Relaxed surfaces of PoSi6Mg7F42 (R-3)

Miller indices refer to the conventional cell with roughly a = 13.3 Å, c = 12.9 Å. A slab's termination, or an adsorbate's site, needn't be the most stable one. Unless it was free, the lattice is the bulk crystal's, which may come from another functional.

A (12-32) slab (126 F, 21 Mg, 3 Po and 18 Si atoms), relaxed in r2SCAN with the first 66 atoms held:
168
Lattice="11.5376 0 0 1.7575 15.725 0 0 0 24.8415" pbc="T T F"
F 0.699 0.139 10.491
F 3.55 0.244 10.45
F 7.521 2.52 10.456
F 4.931 9.119 10.474
F 7.121 13.645 10.466
F 10.617 2.766 10.773
F 5.785 4.977 10.84
F 1.251 7.16 10.823
F 8.028 9.365 10.79
F 11.999 11.641 10.796
F 3.312 11.746 10.755
F 10.186 13.966 10.78
F 6.057 0.945 11.915
F 3.765 2.861 11.861
F 7.761 5.577 12.022
F 8.005 11.409 12.009
F 5.275 12.256 12.003
F 8.503 0.224 12.136
F 1.005 3.304 12.136
F 10.657 4.756 12.061
F 3.115 7.853 12.121
F 1.132 9.239 12.089
F 9.968 10.053 12.102
F 3.324 13.719 12.106
F 12.097 14.435 12.133
F 5.85 6.98 12.154
Mg 9.583 6.444 12.27
Po 4.011 0.841 12.421
Mg 7.575 2.013 12.402
Si 10.887 3.115 12.412
Mg 2.705 4.358 12.422
Si 1.463 7.62 12.437
Mg 4.89 8.704 12.421
Si 8.317 9.787 12.405
Si 3.634 12.071 12.381
Mg 7.075 13.05 12.42
Si 10.43 14.292 12.429
Mg 2.205 15.395 12.44
Si 6.146 5.336 12.461
Mg 11.735 10.964 12.571
F 11.057 1.458 12.705
F 9.221 2.972 12.709
F 6.456 3.688 12.736
F 11.35 7.355 12.739
F 6.665 9.554 12.721
F 3.93 10.428 12.688
F 8.775 14.103 12.705
F 4.505 5.151 12.839
F 1.775 5.998 12.832
F 8.648 8.168 12.753
F 2.019 11.83 12.819
F 10.661 12.652 12.781
F 1.965 0.737 12.926
F 6.015 14.547 12.98
F 9.319 5.766 14.045
F 8.529 10.247 14.019
F 3.995 12.431 14.001
F 11.132 3.442 14.061
F 6.468 5.661 14.086
F 1.752 8.042 14.051
F 10.7 14.641 14.069
F 4.473 1.438 14.391
F 7.323 1.543 14.35
F 2.66 3.763 14.375
F 4.849 8.288 14.368
F 2.259 14.887 14.385
F 6.117 6.093 7.005
F 2.485 3.801 7.192
F 9.203 6.268 7.199
F 6.802 12.997 7.204
F 7.007 1.759 7.256
F 4.259 8.525 7.27
F 1.79 15.175 7.293
F 2.083 11.513 8.104
F 11.158 13.166 8.159
F 2.039 0.139 8.41
F 2.271 5.896 8.36
F 8.933 2.411 8.525
F 11.123 6.905 8.458
F 9.105 8.295 8.519
F 6.289 9.001 8.493
F 6.678 15.021 8.473
F 11.587 1.485 8.581
F 6.943 3.8 8.555
F 4.427 10.492 8.624
F 8.635 13.619 8.616
Mg 3.852 0.977 8.748
Si 2.592 4.242 8.743
F 4.232 4.517 8.68
Mg 5.978 5.539 8.707
Si 9.428 6.594 8.744
Si 7.23 2.193 8.797
Si 4.618 8.77 8.812
Po 11.653 11.221 8.797
Si 6.962 13.36 8.771
Si 2.168 15.566 8.818
Mg 10.666 3.201 8.91
F 0.882 4.024 8.942
Mg 7.922 9.818 8.949
Mg 3.671 12.246 8.947
Mg 1.389 7.45 8.954
F 9.612 10.866 9.042
F 5.284 13.181 9.048
Mg 10.253 14.676 8.991
F 9.845 4.965 9.118
F 7.197 11.674 9.124
F 7.565 0.543 9.211
F 5.56 1.887 9.15
F 2.865 2.609 9.208
F 7.846 6.349 9.238
F 4.869 7.166 9.216
F 2.938 8.632 9.225
F 11.983 9.207 9.15
F 2.562 13.9 9.152
F 12.057 15.315 9.298
F 2.603 4.705 10.409
F 9.795 6.972 10.414
F 11.522 10.435 14.428
F 7.177 12.703 14.432
F 9.261 2.092 15.544
F 0.457 1.139 15.63
F 6.842 8.776 15.617
F 4.911 10.241 15.625
F 1.934 11.058 15.603
F 6.915 14.798 15.633
F 7.218 3.507 15.689
F 2.583 5.734 15.718
F 9.335 8.2 15.691
F 11.473 12.443 15.724
F 4.22 15.521 15.691
F 4.496 4.226 15.794
F 11.706 6.541 15.8
Mg 11.065 2.731 15.851
Mg 6.109 5.162 15.894
Mg 1.858 7.589 15.893
Mg 8.391 9.957 15.888
F 8.898 13.383 15.899
Mg 10.652 14.206 15.931
Si 7.613 1.841 16.024
Po 9.664 6.186 16.044
Si 5.162 8.637 16.029
Si 2.55 15.214 16.045
Mg 4.17 0.706 16.094
Si 2.818 4.048 16.07
Si 11.889 10.813 16.098
Mg 3.802 11.869 16.135
Si 7.188 13.165 16.098
F 1.145 3.788 16.225
F 5.353 6.916 16.217
F 5.548 12.89 16.161
F 7.973 0.198 16.26
F 3.491 8.407 16.348
F 12.212 9.113 16.323
F 2.837 13.608 16.286
F 12.385 14.997 16.317
F 5.983 1.544 16.431
F 3.102 2.386 16.368
F 10.194 10.502 16.384
F 7.509 11.511 16.482
F 10.16 4.241 16.682
F 7.697 5.895 16.738
F 7.991 2.232 17.548
F 2.978 4.41 17.638
F 5.521 8.882 17.571
F 12.115 11.139 17.642
F 7.295 13.607 17.65
F 2.773 15.648 17.586
F 3.663 11.314 17.837

A (11-20) slab (84 F, 14 Mg, 2 Po and 12 Si atoms), relaxed in r2SCAN with the first 43 atoms held:
112
Lattice="8.7576 0 0 -2.3153 11.3029 0 0 0 27.1613" pbc="T T F"
Mg 1.616 1.665 11.137
F 3.989 8.74 11.247
F 5.54 5.734 11.335
Si 4.802 7.257 11.284
F -0.561 9.167 11.526
F 1.549 10.284 11.481
F 3.465 1.987 11.919
F 5.63 2.966 12.041
F -0.367 6.384 12.141
Mg 3.364 10.471 12.108
F 0.947 3.263 12.175
Si 0.287 4.817 12.183
F 5.898 7.811 12.443
F 3.731 6.736 12.494
F 5.236 10.585 12.509
F 1.49 0.557 12.697
F 5.223 0.878 13.127
Mg -0.958 7.943 13.113
Si 4.501 2.415 13.185
F 3.786 3.955 13.208
F -0.805 4.42 13.412
F 1.392 5.319 13.37
F 0.899 8.379 13.749
F 3.026 9.448 13.816
F 7.876 1.908 13.896
Po 0 0 14.084
Mg 3.221 5.651 14.084
F -1.434 9.395 14.273
F 3.416 1.855 14.352
F 5.543 2.924 14.419
F 5.05 5.984 14.798
F 7.247 6.882 14.756
F 2.657 7.348 14.961
Si 1.941 8.888 14.983
F 1.219 10.424 15.041
Mg 7.401 3.36 15.056
F 4.953 10.746 15.471
F 1.206 0.718 15.66
F 0.544 3.492 15.725
F 2.711 4.567 15.674
F 6.81 4.919 16.027
Si 6.155 6.486 15.985
F 5.495 8.04 15.993
F 2.388 2.647 7.23
F 4.545 3.665 7.371
F 6.574 7.79 7.42
Po -0.925 5.937 7.572
F 1.066 6.73 7.561
F -0.072 4.196 7.917
F 6.856 0.763 7.973
F 4.049 9.545 8.208
Si 3.385 3.143 8.391
F 4.167 1.523 8.491
F 2.649 4.738 8.508
Mg 2.936 11.174 8.507
F 0.199 1.643 8.63
Mg 5.877 9.083 8.639
F 6.301 5.198 8.713
F 1.457 10.133 9.017
F -0.715 9.16 9.152
Si 7.691 1.084 9.418
Mg 1.881 6.328 9.4
F -0.419 6.445 9.412
F 6.839 2.507 9.534
F 5.987 10.802 9.45
F 2.292 2.632 9.618
F 4.36 3.622 9.735
F 3.709 6.706 10.087
F 5.831 7.782 10.066
F 6.208 0.281 10.249
F 1.25 8.178 10.266
Si 0.424 9.672 10.28
F -0.236 11.215 10.262
Mg 6.067 4.061 10.423
F 8.375 1.342 10.926
F -0.831 4.345 11.025
F 1.39 5.285 10.982
Mg 3.028 0.783 16.123
F 0.789 8.33 16.103
F 2.962 9.293 16.253
F 4.879 0.978 16.61
F 2.452 2.567 16.904
Si 1.738 4.078 16.921
F 0.963 5.605 16.976
F 6.937 2.091 17.144
Mg 4.802 9.557 17.088
F 5.079 5.968 17.168
F 7.267 6.932 17.178
F 6.676 10.073 17.335
Mg 0.304 7.471 17.725
F 0.023 11.055 17.663
F 2.915 4.623 18.037
F 4.137 11.133 17.981
Si 5.58 1.245 18.118
F 4.854 2.796 18.126
F 0.743 3.606 18.19
F 4.271 8.208 18.507
F 0.365 0.88 18.621
Mg 5.047 4.641 18.591
F 2.071 7.632 18.556
Mg 8.034 2.556 18.749
F -0.444 8.944 18.703
Si -1.206 10.563 18.766
F 4.401 0.608 18.969
F 6.89 4.207 18.963
F 6.507 1.655 19.472
F 6.286 9.993 19.617
F 4.506 6.219 19.671
Si 3.312 7.399 19.658
F -0.331 11.011 20.03
F 2.346 6.388 20.462
F 3.486 8.511 20.744

A (3-2-12) slab (126 F, 21 Mg, 3 Po and 18 Si atoms), relaxed in r2SCAN:
168
Lattice="11.5376 0 0 -1.7575 15.725 0 0 0 25.2715" pbc="T T F"
F 10.958 4.313 6.286
F 3.083 8.024 6.866
F 5.629 11.243 7.44
F 6.182 2.607 7.565
Si 10.162 4.355 7.645
F 9.88 2.755 7.682
F 8.53 4.66 7.669
F 10.402 6.042 7.729
F 9.582 8.796 7.835
F 3.701 4.027 8.091
F 1.64 12.589 8.092
Si 2.307 8.172 8.229
F 1.818 6.615 8.298
F 0.708 8.61 8.31
F 2.665 9.813 8.319
F 7.667 11.532 8.422
F 0.295 15.365 8.428
F 6.979 7.771 8.501
F 9.432 13.687 8.515
Po -1.669 15.635 8.519
Mg 5.301 1.293 8.693
Mg 6.928 3.964 8.657
Si 6.054 12.036 8.739
F 6.506 13.581 8.79
Mg 10.612 7.603 8.887
Mg 8.927 10.164 8.852
F -0.97 11.325 8.945
F 6.967 0.522 8.955
F 10.86 4.304 9.134
F 4.486 12.418 9.058
F 3.541 2.009 9.298
Mg 2.576 11.654 9.281
F 9.69 0.169 9.385
F 0.436 1.833 9.351
F 2.835 15.259 9.472
F 5.385 3.377 9.728
Si 3.641 3.672 9.665
F 6.898 5.691 9.714
F 3.127 7.973 9.653
F 1.993 3.878 9.84
F 8.899 7.04 9.763
F 8.07 3.197 10.033
F 3.972 5.285 10.04
Si 7.252 7.326 10.029
Mg 6.285 15.341 10.182
F 7.734 9.114 10.297
F 10.474 9.433 10.267
F 0.97 10.802 10.337
F 6.265 11.411 10.25
F -0.029 6.904 10.507
F 5.653 7.638 10.483
F -1.356 15.25 10.505
Mg 0.244 3.262 10.61
F 3.637 10.545 10.584
Si -0.63 11.091 10.554
F 9.124 11.297 10.754
F 2.643 13.196 10.772
F -0.419 12.703 10.894
F 4.618 14.562 10.943
Mg 3.868 6.817 11.133
Si 2.938 14.81 11.085
F 9.993 2.678 11.309
F 3.729 3.299 11.333
F 1.282 15.064 11.34
F 5.009 0.767 11.414
F 8.094 1.203 11.391
F 1.964 6.297 11.647
F 7.27 14.273 11.562
Si 8.346 2.842 11.675
F 7.575 7.053 11.677
Mg 7.57 10.632 11.719
F 0.079 4.86 11.769
F 1.126 2.18 11.979
F 6.694 3.035 11.994
F 8.59 4.492 11.995
Mg -0.438 14.354 12.048
Si 0.357 6.492 12.106
F -0.58 10.734 12.201
F 6.054 9.694 12.33
F 3.491 8.168 12.43
F 4.921 5.887 12.519
F 10.268 6.671 12.548
F 0.619 8.151 12.455
Mg 4.89 2.34 12.636
Po 4.011 10.203 12.636
F 9.292 13.735 12.723
F 4.531 12.238 12.841
F 7.404 12.255 12.817
F 3.102 14.519 12.753
F 1.968 10.712 12.942
F 8.603 9.672 13.07
Mg 8.46 6.052 13.223
Si 7.666 13.914 13.166
F 1.191 0.189 13.277
F 3.086 1.646 13.277
F 8.654 2.501 13.293
F 7.943 15.546 13.502
Si 1.434 1.839 13.596
Mg 0.453 9.774 13.553
F 0.447 13.353 13.595
F 6.059 14.109 13.624
F 0.753 6.133 13.71
F 6.051 1.382 13.938
F 1.686 3.478 13.881
F 4.771 3.914 13.857
F 6.741 5.342 13.932
F -0.213 2.003 13.962
Mg 4.155 13.589 14.139
Si 5.085 5.596 14.187
F 3.404 5.844 14.328
F 8.441 7.703 14.377
F 5.379 7.21 14.499
F 10.436 9.109 14.518
Mg 9.536 1.419 14.662
Si 8.653 9.315 14.717
F 4.385 9.861 14.687
F 9.379 5.156 14.766
F 2.369 12.768 14.789
F 8.052 13.502 14.764
F 7.053 9.604 14.935
F 1.758 8.995 15.021
F 9.086 10.973 15.005
F 0.288 11.292 14.975
Mg 1.737 5.065 15.09
F 1.71 1.484 15.238
Si 0.77 13.08 15.242
F 4.051 15.121 15.232
F 7.787 0.803 15.431
F 4.396 1.304 15.543
F -0.876 13.366 15.509
Si 6.139 1.009 15.607
F 4.896 12.433 15.619
F 1.125 14.714 15.558
F 5.188 5.147 15.799
F 9.344 2.848 15.92
F 0.09 4.512 15.887
F 6.24 2.671 15.973
Mg 5.446 8.752 15.99
F 10.458 0.377 16.138
F 3.537 7.988 16.213
F 2.813 4.159 16.317
F 8.992 9.081 16.327
Mg -0.904 10.242 16.42
Mg 8.949 12.803 16.385
F 1.516 6.825 16.481
Si 1.968 8.37 16.532
Mg 2.852 0.716 16.615
Mg 4.479 3.388 16.578
Po 9.692 4.771 16.753
F 7.727 5.041 16.844
F 10.129 6.719 16.756
F 0.356 8.873 16.85
F 1.043 12.635 16.771
F 5.357 10.593 16.952
F 7.315 11.796 16.962
Si 5.716 12.234 17.043
F 6.204 13.791 16.973
F 6.079 0.654 17.18
F 6.383 7.817 17.179
F 9.978 11.61 17.437
F 9.159 14.364 17.543
F 1.25 0.021 17.603
Si 11.156 0.326 17.626
F -0.1 1.926 17.589
F 3.598 2.074 17.707
F 2.394 9.163 17.831
F 4.94 12.382 18.405
F 10.36 0.368 18.986
